Relaxed structures: CuF3

In CuF3, every Cu atom was replaced by Ag or Au. Each began in the structure of CuF3, and the atoms and the lattice relaxed within its symmetry.

CuF3 (P6322), relaxed in PBEsol+D3(BJ) (Quantum ESPRESSO):
{"group": "P6_322", "cell": {"a": 4.669, "c": 4.448}, "sites": [["Cu", "2c", "1/3", "2/3", 0.25], ["F", "6g", 0, 0.3493, 0.5]]}

CuF3 (P6322), relaxed in r2SCAN+D3(BJ)+SOC (our DFT code):
{"group": "P6_322", "cell": {"a": 4.673, "c": 4.445}, "sites": [["Cu", "2c", "1/3", "2/3", 0.25], ["F", "6g", 0, 0.3524, 0.5]]}

CuF3 (P6322), relaxed in MS1 (VASP):
{"group": "P6_322", "cell": {"a": 4.751, "c": 4.489}, "sites": [["Cu", "2c", "1/3", "2/3", 0.25], ["F", "6g", 0, 0.3577, 0.5]]}

CuF3 (P6322), relaxed in HISS (our DFT code):
{"group": "P6_322", "cell": {"a": 4.725, "c": 4.46}, "sites": [["Cu", "2c", "1/3", "2/3", 0.25], ["F", "6g", 0, 0.3657, 0.5]]}

CuF3 (P6322), relaxed in WC (SIESTA):
{"group": "P6_322", "cell": {"a": 4.693, "c": 4.483}, "sites": [["Cu", "2c", "1/3", "2/3", 0.25], ["F", "6g", 0, 0.3453, 0.5]]}

AgF3 (P6322), relaxed in r2SCAN (our DFT code):
{"group": "P6_322", "cell": {"a": 5.042, "c": 4.957}, "sites": [["Ag", "2c", "1/3", "2/3", 0.25], ["F", "6g", 0, 0.3533, 0.5]]}

AgF3 (P6322), relaxed in PBEsol (our DFT code):
{"group": "P6_322", "cell": {"a": 5.058, "c": 4.925}, "sites": [["Ag", "2c", "1/3", "2/3", 0.25], ["F", "6g", 0, 0.3531, 0.5]]}

AgF3 (P6322), relaxed in r2SCAN+D3(BJ)+SOC (our DFT code):
{"group": "P6_322", "cell": {"a": 5.009, "c": 4.961}, "sites": [["Ag", "2c", "1/3", "2/3", 0.25], ["F", "6g", 0, 0.3509, 0.5]]}

AgF3 (P6322), relaxed in MS1 (VASP):
{"group": "P6_322", "cell": {"a": 5.104, "c": 4.964}, "sites": [["Ag", "2c", "1/3", "2/3", 0.25], ["F", "6g", 0, 0.358, 0.5]]}

AgF3 (P6322), relaxed in HSE06 (our DFT code):
{"group": "P6_322", "cell": {"a": 5.119, "c": 4.947}, "sites": [["Ag", "2c", "1/3", "2/3", 0.25], ["F", "6g", 0, 0.3655, 0.5]]}

AgF3 (P6322), relaxed in HISS (our DFT code):
{"group": "P6_322", "cell": {"a": 5.1, "c": 4.93}, "sites": [["Ag", "2c", "1/3", "2/3", 0.25], ["F", "6g", 0, 0.369, 0.5]]}

AgF3 (P6322), relaxed in WC (SIESTA):
{"group": "P6_322", "cell": {"a": 5.051, "c": 4.979}, "sites": [["Ag", "2c", "1/3", "2/3", 0.25], ["F", "6g", 0, 0.346, 0.5]]}

AuF3 (P6322), unstable to distortion according to a learned potential, relaxed in r2SCAN (our DFT code):
{"group": "P6_322", "cell": {"a": 5.09, "c": 5.151}, "sites": [["Au", "2c", "1/3", "2/3", 0.25], ["F", "6g", 0, 0.3553, 0.5]]}

AuF3 (P6322), unstable to distortion according to a learned potential, relaxed in PBEsol (our DFT code):
{"group": "P6_322", "cell": {"a": 5.12, "c": 5.091}, "sites": [["Au", "2c", "1/3", "2/3", 0.25], ["F", "6g", 0, 0.3552, 0.5]]}

AuF3 (P6322), unstable to distortion according to a learned potential, relaxed in PBEsol+D3(BJ) (Quantum ESPRESSO):
{"group": "P6_322", "cell": {"a": 5.054, "c": 5.123}, "sites": [["Au", "2c", "1/3", "2/3", 0.25], ["F", "6g", 0, 0.3506, 0.5]]}

AuF3 (P6322), unstable to distortion according to a learned potential, relaxed in r2SCAN+D3(BJ)+SOC (our DFT code):
{"group": "P6_322", "cell": {"a": 5.052, "c": 5.175}, "sites": [["Au", "2c", "1/3", "2/3", 0.25], ["F", "6g", 0, 0.3532, 0.5]]}

AuF3 (P6322), unstable to distortion according to a learned potential, relaxed in MS1 (VASP):
{"group": "P6_322", "cell": {"a": 5.153, "c": 5.129}, "sites": [["Au", "2c", "1/3", "2/3", 0.25], ["F", "6g", 0, 0.3591, 0.5]]}

AuF3 (P6322), unstable to distortion according to a learned potential, relaxed in HSE06 (our DFT code):
{"group": "P6_322", "cell": {"a": 5.181, "c": 5.101}, "sites": [["Au", "2c", "1/3", "2/3", 0.25], ["F", "6g", 0, 0.367, 0.5]]}

AuF3 (P6322), unstable to distortion according to a learned potential, relaxed in HISS (our DFT code):
{"group": "P6_322", "cell": {"a": 5.166, "c": 5.09}, "sites": [["Au", "2c", "1/3", "2/3", 0.25], ["F", "6g", 0, 0.3706, 0.5]]}

AuF3 (P6322), unstable to distortion according to a learned potential, relaxed in WC (SIESTA):
{"group": "P6_322", "cell": {"a": 5.125, "c": 5.1}, "sites": [["Au", "2c", "1/3", "2/3", 0.25], ["F", "6g", 0, 0.3476, 0.5]]}

AgF3 (P6322), held on the lattice of CuF3, relaxed in r2SCAN (our DFT code):
{"group": "P6_322", "cell": {"a": 4.691, "c": 4.452}, "sites": [["Ag", "2c", "1/3", "2/3", 0.25], ["F", "6g", 0, 0.3084, 0.5]]}

AgF3 (P6322), held on the lattice of CuF3, relaxed in PBEsol (our DFT code):
{"group": "P6_322", "cell": {"a": 4.705, "c": 4.457}, "sites": [["Ag", "2c", "1/3", "2/3", 0.25], ["F", "6g", 0, 0.3089, 0.5]]}

AgF3 (P6322), held on the lattice of CuF3, relaxed in r2SCAN+D3(BJ)+SOC (our DFT code):
{"group": "P6_322", "cell": {"a": 4.673, "c": 4.445}, "sites": [["Ag", "2c", "1/3", "2/3", 0.25], ["F", "6g", 0, 0.3069, 0.5]]}

AgF3 (P6322), held on the lattice of CuF3, relaxed in MS1 (VASP):
{"group": "P6_322", "cell": {"a": 4.751, "c": 4.489}, "sites": [["Ag", "2c", "1/3", "2/3", 0.25], ["F", "6g", 0, 0.3144, 0.5]]}

AgF3 (P6322), held on the lattice of CuF3, relaxed in HSE06 (our DFT code):
{"group": "P6_322", "cell": {"a": 4.751, "c": 4.483}, "sites": [["Ag", "2c", "1/3", "2/3", 0.25], ["F", "6g", 0, 0.3201, 0.5]]}

AgF3 (P6322), held on the lattice of CuF3, relaxed in HISS (our DFT code):
{"group": "P6_322", "cell": {"a": 4.725, "c": 4.459}, "sites": [["Ag", "2c", "1/3", "2/3", 0.25], ["F", "6g", 0, 0.3214, 0.5]]}

AgF3 (P6322), held on the lattice of CuF3, relaxed in WC (SIESTA):
{"group": "P6_322", "cell": {"a": 4.689, "c": 4.486}, "sites": [["Ag", "2c", "1/3", "2/3", 0.25], ["F", "6g", 0, 0.2998, 0.5]]}
